Relaxed structures from a DFT study of a regular Si-Si bond near the interface of nitrided SiO2 on Si(001)

They can include metastable forms and reference structures, such as a clean host or a free molecule. Learned potentials proposed many of the starting structures, and made any amorphous part.

A reaction's end (H8N10O79Si169), relaxed in HSE06:
266
Lattice="12.1738 0 0 0 12.1738 0 0.1774 0.0424 29.7856" pbc="T T T"
O 0.738 5.748 0.159
O 4.876 9.828 0.187
O 7.216 2.587 0.336
Si 10.701 11.725 0.344
Si 1.612 0.291 0.378
Si 8.764 3.043 0.577
Si 4.023 5.371 0.576
Si 10.768 7.877 0.614
Si 6.368 10.356 0.629
Si 5.782 1.91 0.682
O 1.287 3.394 0.665
Si 3.426 9.268 0.73
Si 8.496 6.986 0.75
Si 0.072 6.334 1.577
Si 9.795 1.255 1.751
Si 1.411 2.198 1.772
Si 10.945 9.876 1.818
Si 4.857 3.658 1.921
Si 8.615 4.957 1.907
Si 3.756 7.283 1.892
Si 7.353 8.636 1.919
Si 6.104 0.031 2.015
Si 2.423 10.929 1.967
Si 11.643 1.837 3.119
Si 10.563 5.437 3.104
Si 1.839 6.753 3.138
Si 8.029 0.611 3.228
Si 6.74 4.319 3.212
Si 3.082 2.963 3.267
Si 5.559 7.912 3.254
Si 9.17 9.283 3.254
Si 0.6 10.299 3.252
Si 4.239 11.637 3.308
Si 0.041 0.02 4.539
Si 7.384 2.47 4.542
Si 11.061 3.647 4.535
Si 2.434 4.88 4.495
Si 9.862 7.326 4.451
Si 6.152 6.102 4.611
Si 1.256 8.505 4.595
Si 4.902 9.757 4.574
Si 3.705 1.24 4.7
Si 8.583 11.024 4.669
Si 9.212 3.078 5.897
Si 0.668 4.275 5.921
Si 4.274 5.485 5.888
Si 8.033 6.721 5.873
Si 11.606 7.916 5.924
Si 3.093 9.132 5.933
Si 6.727 10.377 5.944
Si 1.841 0.617 5.962
Si 5.58 1.858 5.955
Si 10.435 11.61 5.966
Si 6.149 0.022 7.309
Si 9.812 1.267 7.288
Si 1.269 2.466 7.298
Si 4.922 3.689 7.28
Si 8.608 4.908 7.265
Si 0.052 6.1 7.281
Si 3.699 7.3 7.28
Si 7.381 8.532 7.256
Si 11.028 9.75 7.288
Si 2.479 10.954 7.29
Si 7.992 0.628 8.636
Si 3.102 3.068 8.648
Si 6.759 4.314 8.621
Si 10.415 5.513 8.649
Si 1.877 6.705 8.648
Si 5.546 7.913 8.617
Si 9.191 9.147 8.632
Si 4.309 11.581 8.639
Si 11.625 1.869 8.658
Si 0.677 10.335 8.658
Si 0.072 0.013 9.976
Si 3.696 1.231 9.988
Si 7.377 2.471 9.957
Si 11.038 3.705 10.005
Si 2.515 4.902 10.023
Si 6.16 6.123 10.019
Si 9.795 7.334 10.016
Si 1.268 8.511 10.031
Si 4.912 9.737 9.979
Si 8.591 10.968 9.989
Si 5.543 1.854 11.292
Si 9.2 3.096 11.317
Si 6.747 10.343 11.315
Si 10.434 11.569 11.326
Si 1.881 0.607 11.357
Si 0.691 4.289 11.377
Si 4.335 5.544 11.398
Si 7.983 6.72 11.395
Si 11.606 7.931 11.399
Si 3.095 9.131 11.377
Si 9.847 1.26 12.607
Si 6.112 12.18 12.615
Si 1.323 2.447 12.706
Si 4.998 3.678 12.67
Si 8.599 4.873 12.742
Si 12.222 6.096 12.749
Si 7.353 8.557 12.735
Si 2.431 10.941 12.735
Si 3.723 7.368 12.81
Si 11.007 9.779 12.75
Si 7.982 0.656 13.849
Si 11.654 1.819 14.022
Si 3.201 3.059 14.007
Si 4.298 11.545 13.998
Si 6.783 4.247 14.104
Si 10.428 5.412 14.127
Si 1.837 6.757 14.121
Si 9.17 9.19 14.086
Si 5.579 7.981 14.182
Si 0.617 10.368 14.183
Si 3.8 1.209 15.332
Si 7.443 2.362 15.349
Si 2.545 4.875 15.333
Si 8.568 11.137 15.309
Si 9.793 7.296 15.36
Si 12.191 0.067 15.515
Si 11.063 3.555 15.487
Si 6.176 6.052 15.48
Si 4.975 9.886 15.53
Si 1.186 8.536 15.584
Si 5.783 1.274 16.589
Si 10.137 0.028 16.718
Si 1.909 0.911 16.67
Si 9.39 2.399 16.684
Si 0.923 3.877 16.663
Si 4.181 5.842 16.706
Si 7.935 6.984 16.711
Si 6.641 11.219 16.664
Si 3.196 8.908 16.787
Si 11.374 8.092 16.866
H 10.795 9.464 16.921
O 3.721 7.378 17.007
O 7.241 8.488 17.008
O 1.549 2.44 17.165
H 5.581 1.828 17.954
O 0.72 4.824 17.977
O 2.297 12.165 17.983
O 8.976 3.227 18.086
O 4.224 5.187 18.204
N 9.959 11.329 18.249
N 7.184 10.807 18.335
N 3.012 9.507 18.43
O 0.409 10.462 18.405
Si 7.035 9.106 18.508
N 11.58 1.785 18.846
Si 1.952 10.807 18.804
H 0.331 1.383 18.917
H 11.719 2.777 18.97
Si 8.405 6.686 19.006
O 5.564 8.752 19.031
Si 8.468 11.665 19.083
Si 11.177 7.466 19.218
Si 11.181 10.549 19.212
O 8.204 1.095 19.284
O 8.117 8.273 19.404
Si 8.368 2.701 19.492
Si 0.846 5.243 19.529
O 7.158 5.82 19.532
Si 4.066 8.756 19.6
H 11.114 1.478 19.686
Si 3.812 5.61 19.718
N 9.944 6.207 19.665
O 0.43 6.807 19.671
O 6.896 3.277 19.895
O 3.709 7.21 19.932
O 2.343 5.004 20.072
N 10.936 8.996 20.051
O 11.884 4.394 20.317
O 1.982 11.074 20.396
O 11.323 11.626 20.435
Si 6.543 4.728 20.539
O 8.725 11.144 20.603
Si 10.35 4.818 20.71
O 4.947 4.938 20.659
N 9.389 3.307 20.783
O 4.027 9.627 20.971
Si 10.043 11.638 21.432
Si 2.903 10.59 21.633
Si 10.699 8.996 21.789
O 7.325 4.992 21.936
O 9.83 0.898 22.041
Si 9.304 2.394 22.293
O 10.468 5.334 22.259
O 9.405 8.156 22.26
O 3.464 11.941 22.311
O 10.406 10.464 22.446
O 12.015 8.483 22.58
O 2.128 9.725 22.741
O 7.851 2.214 23.024
O 5.831 0.511 23.077
O 10.383 2.992 23.32
Si 7.033 5.634 23.388
Si 10.977 4.473 23.54
O 5.437 5.515 23.465
Si 4.299 0.313 23.566
O 0.409 4.436 23.626
O 7.415 7.197 23.557
Si 0.919 9.123 23.606
Si 8.72 8.15 23.739
Si 6.976 1.219 23.98
O 2.888 5.245 24.008
O 3.839 1.759 24.166
O 8.365 9.629 24.325
O 7.778 4.762 24.532
O 7.896 0.055 24.567
Si 4.365 5.427 24.637
O 1.391 7.931 24.587
O 0.345 10.292 24.55
Si 1.566 4.648 24.723
H 9.642 7.518 24.676
O 4.166 11.389 24.747
O 10.35 5.007 24.923
O 10.261 11.435 25.091
O 6.175 1.956 25.221
Si 8.708 10.981 25.166
Si 4.62 2.455 25.436
O 4.652 4.076 25.481
O 4.528 6.783 25.5
O 1.879 3.309 25.56
Si 8.95 4.624 25.648
Si 11.638 10.91 25.74
O 1.103 5.671 25.859
O 5.349 9.386 25.912
Si 0.877 7.239 25.956
O 11.48 7.42 26.239
Si 4.355 10.654 26.157
O 9.031 3.135 26.273
Si 5.25 7.857 26.474
O 0.32 12.043 26.5
O 2.975 10.012 26.727
O 8.348 10.769 26.724
O 8.679 5.643 26.848
O 6.719 7.359 26.841
N 3.773 2.053 26.905
O 11.244 9.858 26.891
Si 2.285 2.933 27.083
O 1.668 7.81 27.226
O 9.201 8.179 27.259
Si 10.796 8.387 27.329
O 4.839 11.756 27.258
O 10.794 1.504 27.491
Si 8.133 6.997 27.504
Si 9.386 2.267 27.603
O 1.152 2.006 27.719
Si 2.852 8.744 27.737
Si 12.232 0.843 27.769
H 7.266 1.343 27.814
O 4.264 7.939 27.758
N 8.23 1.047 27.874
Si 4.205 0.857 28.058
O 2.325 4.231 28.075
Si 8.443 11.549 28.14
O 11.321 8.09 28.812
O 9.527 3.31 28.853
O 9.868 11.335 28.906
O 2.946 0.435 28.987
O 5.343 1.486 29.021
O 7.952 6.774 29.078
O 7.309 10.851 29.055
H 5.102 5.617 29.199
O 2.567 9.183 29.25
N 0.21 0.115 29.354
Si 2.082 4.684 29.63

A reaction's end (H8N10O79Si169), relaxed in HSE06:
266
Lattice="12.1738 0 0 0 12.1738 0 0.1774 0.0424 29.7856" pbc="T T T"
O 0.744 5.751 0.157
O 4.879 9.83 0.184
O 7.224 2.584 0.335
Si 10.705 11.727 0.346
Si 1.618 0.29 0.38
Si 8.77 3.044 0.578
Si 4.03 5.371 0.575
Si 10.773 7.88 0.62
Si 6.372 10.36 0.622
Si 5.788 1.908 0.679
O 1.293 3.398 0.667
Si 3.429 9.268 0.73
Si 8.503 6.986 0.755
Si 0.079 6.334 1.576
Si 9.801 1.255 1.752
Si 1.418 2.198 1.77
Si 10.948 9.878 1.823
Si 4.864 3.656 1.917
Si 8.622 4.955 1.909
Si 3.763 7.282 1.89
Si 7.358 8.638 1.916
Si 6.108 0.029 2.013
Si 2.427 10.927 1.968
Si 11.652 1.832 3.117
Si 10.572 5.432 3.104
Si 1.847 6.748 3.136
Si 8.035 0.604 3.225
Si 6.747 4.312 3.211
Si 3.092 2.959 3.263
Si 5.567 7.907 3.252
Si 9.174 9.278 3.257
Si 0.606 10.294 3.253
Si 4.245 11.63 3.305
Si 0.047 0.015 4.538
Si 7.391 2.462 4.538
Si 11.071 3.639 4.533
Si 2.443 4.874 4.493
Si 9.87 7.319 4.452
Si 6.161 6.095 4.608
Si 1.261 8.499 4.595
Si 4.907 9.749 4.573
Si 3.712 1.232 4.694
Si 8.586 11.019 4.67
Si 5.587 1.842 5.947
Si 9.221 3.065 5.892
Si 0.68 4.263 5.92
Si 4.284 5.476 5.885
Si 8.042 6.709 5.871
Si 11.615 7.905 5.927
Si 3.098 9.123 5.931
Si 6.731 10.367 5.945
Si 1.849 0.611 5.956
Si 10.441 11.6 5.964
Si 6.153 0.012 7.31
Si 9.82 1.255 7.287
Si 1.278 2.454 7.3
Si 4.928 3.669 7.268
Si 8.617 4.892 7.26
Si 0.065 6.084 7.281
Si 3.708 7.29 7.276
Si 7.39 8.52 7.252
Si 11.034 9.741 7.288
Si 2.489 10.951 7.283
Si 8 0.611 8.635
Si 3.115 3.05 8.648
Si 6.764 4.283 8.604
Si 10.426 5.493 8.643
Si 1.894 6.683 8.648
Si 5.555 7.902 8.612
Si 9.197 9.134 8.633
Si 0.689 10.332 8.648
Si 4.312 11.573 8.642
Si 11.632 1.855 8.657
Si 3.704 1.22 10.002
Si 7.386 2.45 9.957
Si 11.045 3.686 10.008
Si 2.53 4.875 10.03
Si 6.152 6.086 9.987
Si 9.802 7.312 10.004
Si 1.29 8.506 10.006
Si 4.931 9.731 9.975
Si 8.598 10.955 9.994
Si 0.08 12.175 9.977
Si 5.561 1.833 11.303
Si 9.207 3.071 11.321
Si 7.971 6.664 11.347
Si 6.756 10.339 11.33
Si 10.443 11.556 11.329
Si 1.88 0.602 11.368
Si 0.701 4.264 11.379
Si 4.357 5.508 11.406
Si 11.63 7.928 11.36
Si 3.117 9.109 11.361
Si 9.861 1.242 12.622
Si 1.31 2.43 12.742
Si 5.034 3.647 12.695
Si 8.593 4.851 12.731
Si 0.079 6.107 12.706
Si 7.324 8.482 12.671
Si 11.021 9.752 12.73
Si 2.458 10.919 12.71
Si 6.139 12.182 12.657
Si 3.733 7.343 12.798
Si 8.025 0.643 13.907
Si 3.218 3.035 14.01
Si 10.447 5.447 14.045
Si 9.153 9.063 13.983
Si 4.298 11.538 14.007
Si 11.624 1.821 14.078
Si 1.855 6.73 14.112
Si 0.651 10.337 14.147
Si 6.828 4.19 14.153
Si 5.582 7.942 14.173
Si 8.461 10.927 15.19
Si 2.584 4.856 15.33
Si 3.794 1.196 15.358
Si 11.085 3.68 15.448
Si 9.788 7.257 15.353
Si 7.562 2.341 15.471
Si 6.186 6.023 15.487
Si 4.956 9.851 15.514
Si 12.222 12.187 15.492
Si 1.196 8.51 15.567
H 9.472 0.899 16.503
Si 10.153 11.706 16.532
Si 5.807 1.252 16.591
Si 0.942 3.889 16.641
Si 6.609 11.18 16.637
Si 1.89 0.915 16.716
Si 4.197 5.828 16.723
Si 7.928 6.967 16.718
Si 11.383 8.065 16.844
Si 3.189 8.888 16.786
Si 9.497 2.801 16.929
H 10.816 9.448 16.852
O 3.727 7.364 17.014
O 7.258 8.488 17.003
O 1.507 2.441 17.187
N 10.781 2.109 17.916
O 0.741 4.87 17.932
H 5.579 1.727 17.983
O 2.294 12.165 18.011
O 8.615 3.606 18.119
O 4.226 5.181 18.226
N 9.954 11.257 18.211
N 7.188 10.814 18.305
H 10.664 1.257 18.445
N 3.01 9.507 18.422
O 0.408 10.44 18.391
H 11.262 2.776 18.508
Si 7.042 9.108 18.502
Si 1.944 10.799 18.811
Si 8.373 6.664 19.012
O 5.564 8.764 19.016
Si 8.462 11.721 19.017
O 8.223 1.181 19.119
Si 11.158 7.466 19.219
Si 11.186 10.54 19.206
O 8.104 8.261 19.406
Si 8.263 2.79 19.486
Si 0.825 5.226 19.5
O 7.134 5.798 19.565
Si 4.067 8.762 19.592
Si 3.787 5.619 19.73
N 9.927 6.213 19.65
O 0.397 6.787 19.681
O 3.691 7.222 19.922
O 6.795 3.245 20.034
O 2.317 5.007 20.068
N 10.937 9.004 20.052
O 11.847 4.335 20.221
O 11.305 11.706 20.346
O 1.958 11.036 20.408
Si 6.497 4.742 20.599
O 8.71 11.263 20.555
Si 10.341 4.81 20.671
O 4.905 4.979 20.71
N 9.342 3.334 20.76
O 4.035 9.633 20.963
Si 10.05 11.71 21.376
Si 2.902 10.576 21.637
Si 10.692 9.028 21.784
O 9.842 0.941 22.039
O 7.308 5.03 21.974
O 10.512 5.346 22.21
Si 9.279 2.424 22.272
O 9.395 8.199 22.263
O 3.457 11.931 22.313
O 10.411 10.521 22.377
O 11.998 8.516 22.591
O 2.143 9.701 22.751
O 7.827 2.229 23.002
O 5.827 0.501 23.082
O 10.344 3.032 23.307
Si 7.023 5.668 23.426
Si 10.973 4.496 23.515
O 5.426 5.563 23.495
Si 4.294 0.304 23.567
O 0.404 4.429 23.625
O 7.423 7.226 23.594
Si 0.918 9.129 23.614
Si 8.726 8.186 23.748
Si 6.971 1.232 23.97
O 2.875 5.257 24.021
O 3.833 1.751 24.167
O 8.367 9.668 24.319
O 7.912 0.091 24.567
O 7.758 4.782 24.564
O 1.369 7.929 24.595
O 0.36 10.31 24.551
Si 1.554 4.648 24.728
Si 4.348 5.439 24.656
H 9.665 7.569 24.677
O 4.161 11.379 24.748
O 10.338 5.053 24.886
O 10.275 11.453 25.084
O 6.171 1.967 25.213
Si 8.719 11.014 25.162
Si 4.614 2.455 25.432
O 4.64 4.075 25.478
O 4.503 6.781 25.541
O 1.875 3.309 25.564
Si 8.961 4.649 25.647
Si 11.647 10.924 25.739
O 1.078 5.666 25.864
O 5.348 9.381 25.923
Si 0.865 7.236 25.966
Si 4.351 10.65 26.16
O 9.063 3.16 26.272
O 11.472 7.423 26.259
Si 5.247 7.857 26.496
O 0.33 12.052 26.505
O 2.972 10.007 26.731
O 8.358 10.793 26.719
N 3.774 2.053 26.905
O 8.708 5.665 26.853
O 6.718 7.354 26.851
O 11.246 9.869 26.885
Si 2.288 2.936 27.086
O 1.673 7.8 27.23
O 9.194 8.203 27.276
Si 10.792 8.405 27.338
O 4.838 11.755 27.256
O 10.803 1.512 27.495
Si 8.138 7.008 27.512
Si 9.399 2.284 27.602
O 1.159 2.012 27.733
Si 2.849 8.742 27.745
Si 12.239 0.848 27.775
H 7.274 1.363 27.8
O 4.269 7.95 27.784
N 8.238 1.066 27.867
Si 4.208 0.856 28.057
O 2.333 4.236 28.075
Si 8.447 11.567 28.138
O 11.323 8.114 28.82
O 9.536 3.32 28.856
O 9.868 11.346 28.907
O 2.951 0.432 28.988
O 5.348 1.485 29.019
O 7.31 10.866 29.049
O 7.956 6.774 29.085
H 5.108 5.616 29.197
O 2.56 9.186 29.256
N 0.215 0.115 29.358
Si 2.088 4.686 29.63
